Relaxed structures: Fm-3m Al(111) on P63/mmc MgMoN2(0001)

2 cells of Al(111) on 2 of MgMoN2(0001), with [10-1] along [11-20]; the film is strained by +3.3% and +3.3% in the plane and −2.4% along its normal. The learned potential PET-MAD placed the film on the substrate, for up to three pairs of terminations. DFT then relaxed up to 6 Å on each side of the interface, with the rest of the substrate held and the rest of the film rigid, and the same atoms of each slab alone.

The strained slab of Fm-3m Al(111) alone (Al12), relaxed in r2SCAN+rVV10:
12
Lattice="2.9063 0 0 0 5.0339 0 0 0 25.6" pbc="T T F"
Al 0.003 1.934 7.175
Al 1.456 4.45 7.175
Al 1.456 1.103 9.467
Al 0.003 3.619 9.467
Al 0.003 0.258 11.68
Al 1.456 2.775 11.68
Al 0.003 1.936 13.92
Al 1.456 4.453 13.92
Al 1.458 1.097 16.155
Al 0.004 3.614 16.155
Al 0.002 0.254 18.427
Al 1.456 2.771 18.427
